Relaxed point defects in CdS (F-43m)

Each is one defect in a periodic cell, named by the atoms that it adds and removes. Nearby atoms may have rearranged, and its site needn't be the most stable one. Unless it was free, the lattice is the bulk crystal's, which may come from another functional.

One interstitial H atom (Cd27HS27, charge +1), relaxed in r2SCAN:
55
Lattice="-8.8172 0 8.8172 0 8.8172 8.8172 -8.8172 8.8172 0" pbc="T T T"
Cd -5.89 2.95 2.943
Cd -5.79 8.73 3.103
Cd -0.303 3.254 3.233
S -4.393 4.398 4.401
S -7.374 7.324 4.436
S -10.286 10.245 4.412
Cd -5.891 0.025 5.868
Cd -11.761 5.89 5.878
Cd -5.864 5.873 5.871
Cd -8.804 8.818 5.92
Cd -2.933 8.794 5.869
Cd -5.869 11.747 5.92
Cd -11.766 11.751 5.888
S -7.378 4.429 7.329
S -4.405 7.332 7.346
S -13.228 10.292 7.348
S -10.278 13.217 7.333
S -10.307 7.355 7.352
S -7.347 10.286 7.365
Cd -5.793 3.109 8.726
Cd -0.172 8.726 8.723
Cd -8.808 5.93 8.804
Cd -2.936 5.871 8.806
Cd -11.749 8.842 8.826
Cd -5.875 8.811 8.812
Cd -2.986 11.741 8.801
Cd -8.823 11.766 8.826
Cd -5.888 14.687 8.827
H -15.175 9.287 9.295
S -15.958 10.064 10.076
S -10.298 4.408 10.231
S -13.229 7.347 10.282
S -7.352 7.354 10.294
S -10.288 10.29 10.295
S -4.427 10.284 10.289
S -13.213 13.244 10.319
S -7.352 13.223 10.291
S -10.313 16.141 10.317
Cd -11.773 5.893 11.735
Cd -5.869 5.93 11.749
Cd -2.982 8.82 11.745
Cd -8.827 8.83 11.76
Cd -11.741 11.764 11.761
Cd -8.82 14.681 11.76
S -10.279 7.317 13.217
S -7.355 10.287 13.224
S -16.118 13.224 13.234
S -10.298 13.231 13.234
S -13.231 16.174 13.246
S -13.205 10.303 13.254
Cd -8.823 11.767 14.672
Cd -17.616 14.712 14.709
S -10.313 10.306 16.139
S -13.23 13.238 16.168
S -16.161 16.164 16.169

One interstitial H atom (Cd64HS64, charge -1), relaxed in r2SCAN:
129
Lattice="-11.7562 0 11.7562 0 11.7562 11.7562 -11.7562 11.7562 0" pbc="T T T"
Cd -0.019 0.029 0.039
Cd -8.802 8.811 0.034
Cd -2.938 0.008 2.938
Cd -5.872 2.953 2.939
Cd -8.819 5.889 2.93
S -4.4 4.419 4.406
S -7.343 7.352 4.404
S -10.287 10.29 4.408
S -13.224 13.237 4.408
Cd -8.785 3.017 5.848
Cd -5.835 0.03 5.858
Cd -2.936 2.954 5.885
Cd -5.867 5.891 5.881
Cd -0.003 5.874 5.875
Cd -8.815 8.821 5.876
Cd -2.97 8.819 5.864
Cd -11.756 11.765 5.877
S -10.287 7.349 7.346
S -13.225 10.291 7.347
S -7.346 10.292 7.348
S -10.285 13.233 7.348
S -7.317 4.434 7.359
S -4.411 7.344 7.358
S -16.153 13.25 7.356
S -13.231 16.171 7.355
Cd -11.785 3.018 8.845
Cd -14.703 5.889 8.814
Cd -8.814 5.88 8.819
Cd -17.596 8.812 8.832
Cd -11.757 8.821 8.818
Cd -5.872 8.825 8.82
Cd -14.7 11.765 8.818
Cd -8.814 11.766 8.819
Cd -2.975 11.788 8.838
Cd -11.757 14.708 8.82
Cd -14.695 17.644 8.843
Cd -8.808 17.629 8.826
Cd -17.705 14.631 8.855
S -19.232 13.096 10.159
S -13.196 19.132 10.25
S -10.273 4.434 10.315
S -13.229 7.352 10.29
S -7.342 7.353 10.29
S -16.157 10.302 10.301
S -10.285 10.292 10.287
S -4.415 10.286 10.305
S -13.225 13.233 10.287
S -7.345 13.237 10.288
S -16.19 16.139 10.274
S -10.292 16.171 10.295
Cd -17.697 11.803 11.693
Cd -20.535 14.633 11.686
Cd -11.784 17.649 11.748
Cd -14.68 20.555 11.74
Cd -14.693 2.953 11.759
Cd -17.632 5.891 11.756
Cd -11.752 5.891 11.765
Cd -14.698 8.832 11.757
Cd -8.812 8.825 11.761
Cd -11.756 11.766 11.76
Cd -5.874 11.766 11.757
Cd -14.71 14.699 11.761
Cd -8.821 14.711 11.755
Cd -17.635 17.624 11.757
S -13.226 4.418 13.231
S -10.274 7.343 13.221
S -16.161 7.352 13.228
S -19.09 10.301 13.231
S -13.24 10.304 13.217
S -7.326 10.287 13.216
S -22.034 13.248 13.235
S -16.178 13.208 13.213
S -4.405 13.237 13.226
S -10.293 13.25 13.215
S -19.118 16.141 13.203
S -13.224 16.145 13.238
S -7.341 16.173 13.223
S -16.17 19.101 13.226
S -10.298 19.094 13.231
S -13.244 22.039 13.235
Cd -11.747 2.954 14.696
Cd -14.687 5.895 14.701
Cd -17.632 8.832 14.691
Cd -11.77 8.818 14.659
Cd -20.572 11.764 14.689
Cd -14.665 11.8 14.724
Cd -8.793 11.79 14.656
Cd -11.795 14.647 14.745
Cd -17.63 14.7 14.681
Cd -20.545 17.649 14.7
Cd -14.7 17.628 14.691
Cd -17.656 20.555 14.717
Cd -11.759 20.578 14.69
S -10.264 10.285 16.028
S -16.172 10.302 16.15
S -10.3 16.187 16.132
S -16.153 22.04 16.145
S -13.222 7.359 16.166
S -19.103 13.233 16.164
S -7.338 13.243 16.16
S -16.156 16.148 16.168
S -22.035 16.172 16.159
S -19.152 19.142 16.205
S -13.23 19.105 16.159
S -13.136 13.119 16.256
Cd -17.629 11.766 17.633
Cd -14.647 14.649 17.594
Cd -20.57 14.708 17.633
Cd -11.759 17.634 17.63
Cd -17.647 17.655 17.605
Cd -14.699 20.579 17.63
Cd -8.916 8.94 17.724
Cd -11.549 11.582 17.838
S -13.353 10.281 19.129
H -10.283 10.4 19.091
S -16.174 13.248 19.096
S -10.296 13.442 19.093
S -19.096 16.171 19.098
S -13.258 16.188 19.088
S -22.043 19.039 19.11
S -16.158 19.094 19.091
S -18.96 22.025 19.072
Cd -9.089 11.518 20.3
Cd -11.682 8.921 20.49
Cd -17.634 14.711 20.568
S -13.228 13.243 22.049
S -16.166 16.172 22.047
S -19.098 19.109 22.047
S -22.078 22.021 22.179

One interstitial Na atom (Cd64NaS64, charge +1), relaxed in r2SCAN:
129
Lattice="-11.7562 0 11.7562 0 11.7562 11.7562 -11.7562 11.7562 0" pbc="T T T"
Cd -0.041 0.043 0.039
Cd -2.943 2.943 0.01
Cd -5.847 5.849 0.037
Cd -8.827 8.828 0.15
Cd -2.942 0.01 2.943
Cd -5.874 2.943 2.941
Cd -0.008 2.943 2.944
Cd -2.941 5.874 2.942
Cd -8.812 5.872 2.958
Cd -11.771 8.829 2.961
Cd -5.87 8.812 2.958
Cd -8.828 11.772 2.961
S -4.411 4.409 4.412
S -7.35 7.348 4.412
S -10.288 10.287 4.413
S -13.226 13.225 4.413
Cd -5.843 0.04 5.844
Cd -0.035 5.847 5.846
Cd -2.94 2.943 5.876
Cd -8.812 2.962 5.866
Cd -11.755 5.885 5.883
Cd -5.881 5.881 5.879
Cd -14.679 8.827 5.871
Cd -8.819 8.82 5.884
Cd -2.961 8.811 5.867
Cd -11.757 11.758 5.881
Cd -5.884 11.755 5.883
Cd -8.825 14.68 5.871
S -7.35 4.41 7.349
S -10.287 7.347 7.35
S -4.412 7.347 7.348
S -7.349 10.285 7.349
S -13.224 10.285 7.351
S -16.162 13.228 7.355
S -10.286 13.223 7.35
S -13.228 16.162 7.354
Cd -8.821 0.155 8.817
Cd -11.771 2.961 8.825
Cd -5.869 2.961 8.81
Cd -14.678 5.869 8.828
Cd -8.819 5.885 8.818
Cd -2.96 5.87 8.81
Cd -17.489 8.821 8.819
Cd -11.752 8.818 8.819
Cd -5.884 8.819 8.818
Cd -0.151 8.823 8.819
Cd -14.676 11.769 8.812
Cd -8.818 11.753 8.819
Cd -2.96 11.771 8.825
Cd -11.767 14.679 8.811
Cd -5.868 14.679 8.828
Cd -8.817 17.494 8.821
S -10.288 4.409 10.287
S -13.223 7.346 10.289
S -7.349 7.347 10.287
S -16.137 10.306 10.311
S -10.286 10.285 10.288
S -4.411 10.286 10.287
S -13.225 13.225 10.294
S -7.347 13.222 10.288
S -19.084 13.252 10.309
S -10.306 16.137 10.309
S -16.165 16.165 10.293
S -13.253 19.084 10.308
Cd -8.827 2.961 11.769
Cd -11.756 5.879 11.758
Cd -5.883 5.884 11.753
Cd -14.675 8.81 11.77
Cd -8.817 8.818 11.753
Cd -2.959 8.828 11.769
Cd -17.624 11.769 11.767
Cd -11.752 11.754 11.754
Cd -5.878 11.757 11.758
Cd -14.696 14.697 11.757
Cd -8.808 14.677 11.769
Cd -11.767 17.625 11.766
S -13.226 4.409 13.228
S -10.286 7.346 13.225
S -16.163 7.352 13.231
S -13.225 10.29 13.228
S -7.348 10.285 13.225
S -22.041 13.23 13.232
S -16.162 13.229 13.23
S -10.291 13.224 13.228
S -4.411 13.225 13.228
S -19.099 16.164 13.227
S -13.23 16.161 13.229
S -7.353 16.163 13.231
S -16.165 19.099 13.227
S -13.231 22.041 13.231
S -19.086 10.309 13.254
S -10.311 19.085 13.253
Cd -8.825 5.869 14.679
Cd -11.767 8.81 14.678
Cd -5.867 8.827 14.678
Cd -14.697 11.759 14.694
Cd -8.809 11.768 14.677
Cd -17.635 14.697 14.696
Cd -11.757 14.698 14.694
Cd -14.696 17.636 14.695
S -10.307 10.305 16.14
S -19.083 19.082 16.141
S -13.229 7.352 16.164
S -16.167 10.292 16.165
S -19.1 13.227 16.167
S -13.231 13.23 16.16
S -7.353 13.228 16.164
S -22.039 16.163 16.166
S -16.161 16.16 16.161
S -10.294 16.166 16.164
S -13.229 19.099 16.167
S -16.164 22.038 16.166
Cd -8.813 8.82 17.49
Cd -11.769 11.769 17.62
Cd -14.696 14.697 17.634
Cd -17.623 17.624 17.625
S -13.255 10.309 19.082
S -16.166 13.227 19.1
S -10.312 13.253 19.081
S -19.084 16.139 19.088
S -13.229 16.165 19.1
S -22.058 19.09 19.092
S -16.14 19.082 19.087
S -19.089 22.059 19.092
Na -20.575 20.578 20.576
S -13.233 13.231 22.04
S -16.165 16.163 22.043
S -19.092 19.093 22.063
S -22.063 22.062 22.059

One interstitial Al atom (AlCd27S27, charge +3), loosely relaxed in r2SCAN:
55
Lattice="-8.8172 0 8.8172 0 8.8172 8.8172 -8.8172 8.8172 0" pbc="T T T"
Cd -0.125 0.172 0.127
Cd -2.86 2.914 0.054
Cd -5.886 5.888 0.264
Cd -2.801 0.169 2.798
Cd -0.062 2.899 2.864
Cd -5.872 2.978 2.963
Cd -8.785 5.891 2.961
Cd -2.961 5.887 2.963
Cd -5.872 8.791 2.959
S -4.401 4.41 4.41
S -7.334 7.342 4.412
S -10.26 10.303 4.437
Cd -5.864 0.271 5.882
Cd -8.768 2.978 5.874
Cd -2.962 2.971 5.877
Cd -11.466 5.894 5.872
Cd -5.868 5.883 5.876
Cd -0.262 5.886 5.873
Cd -8.785 8.797 5.873
Cd -2.95 8.793 5.87
Cd -5.867 11.478 5.861
S -4.396 7.341 7.337
S -7.327 4.411 7.35
S -10.246 7.386 7.392
S -13.175 10.31 7.391
S -7.374 10.259 7.376
S -10.301 13.185 7.377
Cd -5.857 2.979 8.794
Cd -8.764 5.897 8.792
Cd -2.947 5.888 8.782
Cd -11.726 8.845 8.842
Cd -5.855 8.807 8.776
Cd -8.826 11.744 8.827
S -10.271 4.453 10.281
S -13.182 7.378 10.306
S -7.357 7.398 10.257
S -16.121 10.304 10.302
S -10.272 10.291 10.289
S -4.428 10.316 10.26
S -13.167 13.195 10.259
S -7.382 13.185 10.313
S -10.274 16.147 10.282
Cd -5.847 5.902 11.478
Cd -8.817 8.849 11.734
Cd -11.725 11.752 11.74
S -10.298 7.384 13.178
S -13.172 10.25 13.177
S -7.367 10.311 13.189
S -10.244 13.188 13.189
S -15.992 13.372 13.369
S -13.36 16.007 13.382
Al -14.679 14.699 14.687
S -13.369 13.367 16.003
S -15.998 15.997 16
S -10.293 10.309 16.124

One interstitial Al atom (AlCd27S27, charge +1), loosely relaxed in r2SCAN:
55
Lattice="-8.8172 0 8.8172 0 8.8172 8.8172 -8.8172 8.8172 0" pbc="T T T"
Cd -2.919 0.015 2.927
Cd -5.858 2.981 2.948
Cd -8.693 5.938 2.865
Cd -5.891 8.736 2.888
S -4.411 4.441 4.424
S -7.361 7.382 4.45
S -10.273 10.309 4.398
Cd -8.701 2.905 5.884
Cd -2.941 2.979 5.866
Cd -5.881 5.916 5.892
Cd -11.291 5.978 5.886
Cd -2.882 8.74 5.899
Cd -8.85 8.837 5.885
Cd -5.995 11.279 5.991
S -13.192 10.251 7.289
S -10.224 13.227 7.287
S -7.35 4.444 7.363
S -4.436 7.382 7.373
S -10.273 7.481 7.514
S -7.539 10.237 7.554
Cd -5.879 2.898 8.708
Cd -2.846 5.94 8.695
Cd -8.841 0.081 8.848
Cd -8.818 5.874 8.835
Cd -5.873 8.837 8.858
Cd -11.794 8.978 8.968
Cd -8.981 11.832 8.989
S -13.195 13.248 10.015
S -7.28 13.229 10.24
S -10.284 4.391 10.294
S -13.212 7.299 10.251
S -7.491 7.478 10.292
S -16.118 10.307 10.294
S -4.387 10.31 10.284
S -10.273 16.172 10.286
S -10.497 10.494 10.513
Cd -5.86 5.967 11.294
Cd -11.752 5.893 11.764
Cd -8.953 8.977 11.805
Cd -17.582 11.776 11.754
Cd -12.037 12.062 12.043
S -10.238 7.302 13.225
S -7.277 10.255 13.205
S -10.018 13.257 13.214
S -13.267 10.064 13.274
S -15.971 13.25 13.304
S -13.236 16.006 13.25
Al -13.62 13.581 13.634
Cd -17.565 14.729 14.704
Cd -14.673 17.608 14.683
S -13.295 13.256 15.983
S -10.282 10.311 16.127
S -16.182 16.229 16.191
Cd -11.75 11.778 17.585
Cd -14.701 14.732 17.576

One interstitial Al atom (AlCd27S27, charge +2, atomic moments summing to 0.5 μB), relaxed in r2SCAN:
55
Lattice="-8.8172 0 8.8172 0 8.8172 8.8172 -8.8172 8.8172 0" pbc="T T T"
Cd -2.843 0.059 2.853
Cd -8.725 5.902 2.901
Cd -2.942 5.887 2.949
Cd -5.876 8.76 2.908
Cd -5.856 2.976 2.956
S -4.404 4.431 4.415
S -7.35 7.368 4.431
S -10.271 10.304 4.405
Cd -8.724 2.911 5.879
Cd -2.946 2.979 5.865
Cd -5.87 5.903 5.879
Cd -11.279 5.999 5.943
Cd -14.703 8.823 5.895
Cd -8.819 8.832 5.865
Cd -2.896 8.759 5.885
Cd -5.984 11.311 5.983
S -13.196 10.269 7.299
S -10.251 13.224 7.304
S -7.338 4.428 7.351
S -4.417 7.364 7.36
S -10.233 7.5 7.514
S -7.504 10.236 7.52
Cd -5.869 2.911 8.735
Cd -2.887 5.903 8.736
Cd -8.824 0.039 8.833
Cd -11.694 2.906 8.808
Cd -14.715 5.93 8.813
Cd -8.803 5.858 8.815
Cd -5.85 8.829 8.827
Cd -11.805 8.954 8.937
Cd -8.931 11.836 8.942
S -7.497 7.5 10.245
S -13.213 13.234 10.161
S -10.279 4.405 10.286
S -13.205 7.318 10.268
S -16.12 10.291 10.285
S -4.393 10.305 10.282
S -7.292 13.223 10.265
S -10.268 16.142 10.284
S -10.418 10.435 10.43
Cd -5.933 5.995 11.292
Cd -8.808 2.901 11.695
Cd -8.927 8.952 11.812
Cd -11.914 11.932 11.922
S -10.256 7.316 13.214
S -13.231 10.181 13.245
S -7.289 10.267 13.207
S -10.15 13.232 13.225
S -15.969 13.282 13.299
S -13.261 15.979 13.278
Al -13.776 13.79 13.788
Cd -8.803 5.927 14.721
S -13.289 13.287 15.981
S -10.273 10.293 16.131
S -16.169 16.197 16.178

One interstitial Ni atom (Cd27NiS27, charge +2, atomic moments summing to 1.8 μB), loosely relaxed in r2SCAN:
55
Lattice="-8.8172 0 8.8172 0 8.8172 8.8172 -8.8172 8.8172 0" pbc="T T T"
Cd -5.871 5.864 0.167
Cd -2.88 0.034 2.862
Cd -5.87 2.943 2.933
Cd -0.031 2.894 2.885
Cd -2.965 5.85 2.933
Cd -5.889 8.78 2.935
S -4.415 4.387 4.402
S -7.348 7.317 4.397
S -10.282 10.26 4.412
Cd -5.857 0.168 5.828
Cd -11.553 5.876 5.839
Cd -0.203 5.854 5.833
Cd -2.96 2.933 5.857
Cd -5.888 5.861 5.865
Cd -8.802 8.787 5.861
Cd -2.956 8.781 5.869
Cd -5.884 11.566 5.851
S -7.347 4.378 7.33
S -4.413 7.314 7.329
S -10.302 13.172 7.343
S -10.264 7.348 7.363
S -13.202 10.271 7.352
S -7.367 10.251 7.352
Cd -5.889 2.922 8.78
Cd -8.805 5.846 8.786
Cd -2.953 5.857 8.775
Cd -11.744 8.816 8.814
Cd -5.876 8.785 8.784
Cd -0.017 8.812 8.815
Cd -8.83 11.73 8.81
Cd -2.914 11.721 8.82
S -7.381 7.349 10.243
S -13.203 13.166 10.24
S -10.285 4.397 10.276
S -13.2 7.351 10.289
S -16.151 10.248 10.266
S -10.285 10.266 10.271
S -4.423 10.255 10.27
S -7.363 13.175 10.279
S -10.278 16.111 10.262
Cd -5.868 5.869 11.533
Cd -8.828 8.812 11.726
Cd -11.755 11.728 11.731
Cd -8.793 14.675 11.749
S -10.32 7.35 13.17
S -13.208 10.239 13.188
S -7.37 10.284 13.175
S -10.259 13.166 13.181
S -16.067 13.315 13.291
S -13.344 16.005 13.323
Cd -8.802 11.74 14.688
Ni -14.68 14.613 14.721
S -16.04 16.009 16.01
S -10.28 10.244 16.138
S -13.275 13.28 16.083

One interstitial Ni atom (Cd27NiS27, charge +4), relaxed in r2SCAN:
55
Lattice="-8.8172 0 8.8172 0 8.8172 8.8172 -8.8172 8.8172 0" pbc="T T T"
Cd -0.24 0.263 0.248
Cd -5.891 5.887 0.32
Cd -2.758 0.242 2.771
Cd -5.893 2.949 3.02
Cd -8.785 5.893 3.005
Cd -2.994 5.894 2.996
Cd -5.896 8.827 3.004
S -4.433 4.414 4.442
S -7.356 7.364 4.444
S -10.268 10.336 4.465
Cd -5.89 0.083 5.882
Cd -8.761 2.937 5.882
Cd -3.021 2.95 5.908
Cd -11.462 5.879 5.886
Cd -5.892 5.9 5.902
Cd -0.327 5.892 5.888
Cd -8.795 8.83 5.903
Cd -2.99 8.832 5.903
Cd -5.893 11.593 5.894
S -7.348 4.401 7.352
S -10.264 7.396 7.397
S -4.429 7.366 7.362
S -13.241 10.229 7.363
S -7.383 10.312 7.39
S -10.353 13.18 7.4
Cd -5.886 2.938 8.769
Cd -8.789 5.886 8.79
Cd -2.997 5.898 8.796
Cd -5.883 8.84 8.8
Cd -11.724 2.992 8.876
Cd -11.753 8.842 8.851
Cd -8.851 11.769 8.855
S -13.205 13.167 10.248
S -10.295 4.488 10.31
S -13.209 7.406 10.347
S -7.393 7.405 10.251
S -16.148 10.333 10.345
S -10.301 10.291 10.297
S -4.443 10.336 10.279
S -10.305 16.123 10.32
S -7.392 13.175 10.359
Cd -5.891 5.889 11.453
Cd -8.88 2.981 11.73
Cd -8.851 8.841 11.742
Cd -11.75 11.754 11.749
S -10.346 7.411 13.207
S -7.361 10.232 13.229
S -13.215 10.305 13.224
S -10.245 13.162 13.205
S -16.085 13.408 13.329
S -13.435 15.801 13.433
Ni -14.68 14.482 14.705
S -15.951 15.78 15.952
S -13.307 13.379 16.111
S -10.325 10.335 16.156

One interstitial Ni atom (Cd27NiS27, charge +1, atomic moments summing to 0.9 μB), relaxed in r2SCAN:
55
Lattice="-8.8172 0 8.8172 0 8.8172 8.8172 -8.8172 8.8172 0" pbc="T T T"
Cd -0.082 0.064 0.063
Cd -2.924 0.038 2.899
Cd -2.968 5.885 2.947
Cd -5.902 8.781 2.91
S -4.421 4.394 4.401
S -7.358 7.322 4.397
S -10.29 10.285 4.403
Cd -11.541 5.869 5.812
Cd -8.826 8.798 5.849
Cd -2.967 2.938 5.867
Cd -5.888 5.868 5.867
Cd -0.038 5.921 5.923
Cd -2.926 8.778 5.883
Cd -5.88 11.524 5.851
S -7.348 4.379 7.334
S -4.413 7.319 7.34
S -13.225 10.247 7.322
S -10.284 13.19 7.325
S -10.271 7.342 7.358
S -7.378 10.235 7.361
Cd -5.891 2.894 8.773
Cd -11.774 2.969 8.813
Cd -8.809 5.85 8.794
Cd -2.924 5.862 8.774
Cd -11.775 8.809 8.812
Cd -5.87 8.795 8.803
Cd -8.841 11.746 8.815
Cd -5.948 14.74 8.839
S -13.186 13.149 10.215
S -10.303 4.418 10.284
S -13.234 7.326 10.27
S -7.37 7.34 10.257
S -10.285 10.248 10.269
S -16.176 10.306 10.316
S -4.427 10.285 10.273
S -7.35 13.189 10.265
S -10.325 16.132 10.31
Cd -5.829 5.864 11.526
Cd -8.833 2.969 11.746
Cd -11.754 11.721 11.738
Cd -8.795 14.679 11.725
Cd -8.832 8.807 11.753
Cd -5.894 11.757 11.763
S -10.287 7.324 13.215
S -13.195 10.203 13.182
S -7.342 10.246 13.208
S -10.23 13.148 13.173
S -16.098 13.289 13.289
S -13.293 16.064 13.279
Ni -14.258 14.203 14.248
Cd -5.931 8.81 14.728
Cd -8.791 11.71 14.694
S -13.308 13.289 16.083
S -10.334 10.307 16.161
S -16.248 16.22 16.228

One interstitial Ni atom (Cd27NiS27, charge +3, atomic moments summing to 2.5 μB), relaxed in r2SCAN:
55
Lattice="-8.8172 0 8.8172 0 8.8172 8.8172 -8.8172 8.8172 0" pbc="T T T"
Cd -0.052 0.043 0.033
Cd -2.843 2.832 0.064
Cd -5.877 5.851 0.217
Cd -2.804 0.096 2.789
Cd -0.086 2.828 2.821
Cd -8.786 5.848 2.941
Cd -5.871 8.772 2.947
Cd -5.878 2.926 2.952
Cd -2.968 5.85 2.951
S -4.41 4.37 4.394
S -7.337 7.308 4.388
S -10.269 10.255 4.423
Cd -5.887 0.193 5.864
Cd -8.795 2.945 5.853
Cd -2.969 2.93 5.861
Cd -11.531 5.868 5.857
Cd -5.876 5.851 5.855
Cd -0.236 5.854 5.859
Cd -8.78 8.76 5.859
Cd -2.964 8.775 5.853
Cd -5.877 11.513 5.856
S -7.342 4.378 7.323
S -4.404 7.308 7.317
S -10.261 7.351 7.363
S -7.368 10.232 7.355
S -13.2 10.269 7.363
S -10.308 13.155 7.356
Cd -5.877 2.944 8.775
Cd -8.786 5.856 8.766
Cd -2.963 5.851 8.769
Cd -11.738 8.813 8.818
Cd -5.873 8.758 8.764
Cd -8.826 11.713 8.805
S -7.381 7.352 10.243
S -13.203 13.177 10.25
S -10.283 4.414 10.266
S -13.189 7.346 10.292
S -16.132 10.252 10.269
S -10.29 10.269 10.268
S -4.436 10.255 10.255
S -7.371 13.15 10.291
S -10.268 16.099 10.253
Cd -5.882 5.87 11.517
Cd -8.842 8.813 11.712
Cd -11.745 11.733 11.717
S -10.309 7.347 13.172
S -13.192 10.244 13.175
S -7.385 10.267 13.178
S -10.269 13.172 13.178
S -16.008 13.36 13.373
S -13.367 15.997 13.351
Ni -14.712 14.717 14.696
S -13.387 13.361 15.987
S -16.06 16.011 16.046
S -10.284 10.255 16.115

One interstitial C atom (CCd27S27, charge +2), loosely relaxed in r2SCAN:
55
Lattice="-8.8172 0 8.8172 0 8.8172 8.8172 -8.8172 8.8172 0" pbc="T T T"
Cd -6.114 6.189 0.132
Cd -0.308 2.762 2.634
Cd -2.933 0.155 2.816
Cd -5.959 8.698 2.812
Cd -2.944 5.881 2.939
S -7.383 7.279 4.334
S -4.404 4.407 4.366
S -10.272 10.317 4.413
Cd -11.582 6.155 5.64
Cd -5.876 5.877 5.823
Cd -8.858 8.72 5.796
Cd -5.859 0.184 5.873
Cd -2.931 3.019 5.856
Cd -2.772 8.588 5.865
Cd -5.627 10.72 5.893
Cd -8.768 14.872 6.111
S -7.344 4.401 7.292
S -4.368 7.26 7.333
S -10.194 13.207 7.319
S -10.282 7.34 7.38
S -7.4 9.993 7.418
S -13.169 10.364 7.358
Cd -8.966 0.21 8.832
Cd -5.871 3.005 8.773
Cd -8.77 5.858 8.768
Cd -11.731 8.887 8.805
Cd -8.739 11.713 8.752
Cd -11.703 14.63 8.809
Cd -5.845 8.625 8.899
S -10.391 4.436 10.145
S -4.457 10.356 10.149
S -13.155 7.337 10.234
S -7.344 13.241 10.214
S -10.312 16.211 10.246
S -10.194 10.271 10.257
S -16.145 10.352 10.285
S -13.184 13.178 10.305
S -7.338 7.2 10.372
Cd -8.767 8.813 11.745
Cd -11.709 11.687 11.722
Cd -5.88 11.799 11.707
Cd -8.878 14.667 11.67
Cd -14.42 14.824 11.703
S -12.987 9.871 12.979
S -10.12 7.191 13.172
S -7.353 10.342 13.174
S -10.333 13.224 13.189
S -13.181 16.386 13.188
S -15.523 13.536 13.87
Cd -8.829 11.786 14.649
C -14.356 12.87 14.9
S -13.384 13.676 16.045
S -10.421 10.375 16.07
S -16.202 16.475 16.228
Cd -11.926 11.878 17.449

One interstitial C atom (CCd27S27, charge +4), relaxed in r2SCAN:
55
Lattice="-8.8172 0 8.8172 0 8.8172 8.8172 -8.8172 8.8172 0" pbc="T T T"
Cd -0.042 0.043 0.051
Cd -2.671 2.695 0.212
Cd -6.045 6.047 0.163
Cd -2.667 0.206 2.693
Cd -0.169 2.69 2.698
Cd -8.731 5.835 2.922
Cd -5.833 8.728 2.922
Cd -5.843 2.965 2.969
Cd -2.963 5.855 2.972
S -4.391 4.389 4.408
S -7.311 7.305 4.39
S -10.241 10.26 4.454
Cd -8.735 2.919 5.842
Cd -2.915 8.742 5.847
Cd -2.957 2.957 5.856
Cd -11.302 5.912 5.889
Cd -5.853 5.86 5.869
Cd -8.751 8.734 5.86
Cd -5.916 11.263 5.894
Cd -6.043 0.149 6.036
Cd -0.161 6.039 6.03
S -7.31 4.368 7.323
S -4.372 7.308 7.325
S -13.166 10.237 7.303
S -10.246 13.161 7.306
S -10.234 7.414 7.435
S -7.43 10.205 7.437
Cd -5.831 2.906 8.731
Cd -8.752 5.841 8.74
Cd -2.901 5.837 8.735
Cd -5.833 8.757 8.752
Cd -11.761 8.863 8.866
Cd -8.851 11.767 8.861
S -7.442 7.436 10.204
S -13.161 13.159 10.21
S -10.247 4.443 10.287
S -13.165 7.295 10.259
S -16.078 10.264 10.285
S -10.301 10.304 10.305
S -4.432 10.26 10.273
S -7.299 13.162 10.262
S -10.274 16.082 10.292
Cd -5.9 5.909 11.231
Cd -8.857 8.868 11.762
Cd -11.749 11.756 11.757
S -10.258 7.311 13.17
S -13.168 10.211 13.173
S -7.306 10.253 13.171
S -10.219 13.168 13.177
S -15.663 13.525 13.513
S -13.56 15.631 13.511
C -14.279 14.244 14.227
S -13.574 13.537 15.62
S -10.278 10.277 16.1
S -16.232 16.219 16.228

One interstitial C atom (CCd27S27), loosely relaxed in r2SCAN:
55
Lattice="-8.8172 0 8.8172 0 8.8172 8.8172 -8.8172 8.8172 0" pbc="T T T"
Cd -0.302 2.791 2.923
Cd -2.959 5.891 2.943
Cd -5.616 8.64 3.105
S -4.471 4.437 4.394
S -7.378 7.382 4.37
S -10.466 10.187 4.497
Cd -2.972 3.012 5.848
Cd -5.957 11.744 5.797
Cd -5.926 5.93 5.862
Cd -8.87 8.817 5.889
Cd -2.83 8.807 5.977
S -13.18 10.195 7.228
S -7.333 4.4 7.344
S -10.296 7.28 7.341
S -4.424 7.352 7.332
S -7.375 10.265 7.331
S -10.304 13.233 7.338
Cd -5.505 3.153 8.511
Cd -8.839 5.84 8.845
Cd -2.844 6.006 8.788
Cd -11.75 8.802 8.795
Cd -5.91 8.81 8.81
Cd -8.847 11.749 8.793
Cd -2.99 11.742 8.777
Cd -5.938 14.659 8.754
Cd -17.45 8.942 8.959
S -13.234 7.283 10.212
S -10.387 4.417 10.262
S -7.359 7.31 10.281
S -10.308 10.269 10.274
S -4.438 10.263 10.278
S -7.377 13.207 10.274
S -13.095 13.343 10.265
S -10.251 16.233 10.295
C -16.675 10.339 10.456
S -15.123 10.878 10.722
Cd -8.831 8.802 11.736
Cd -5.898 11.751 11.733
Cd -14.792 14.57 11.746
Cd -8.849 14.7 11.72
Cd -3.037 8.74 11.756
Cd -11.747 11.77 11.754
S -10.296 7.335 13.223
S -7.361 10.269 13.203
S -16.317 13.131 13.174
S -10.266 13.217 13.233
S -13.307 16.052 13.202
S -13.107 10.272 13.333
Cd -5.931 8.751 14.644
Cd -8.814 11.734 14.695
Cd -17.624 14.681 14.674
Cd -11.793 14.659 14.688
S -13.291 13.174 16.119
S -10.22 10.292 16.234
S -16.215 16.173 16.173
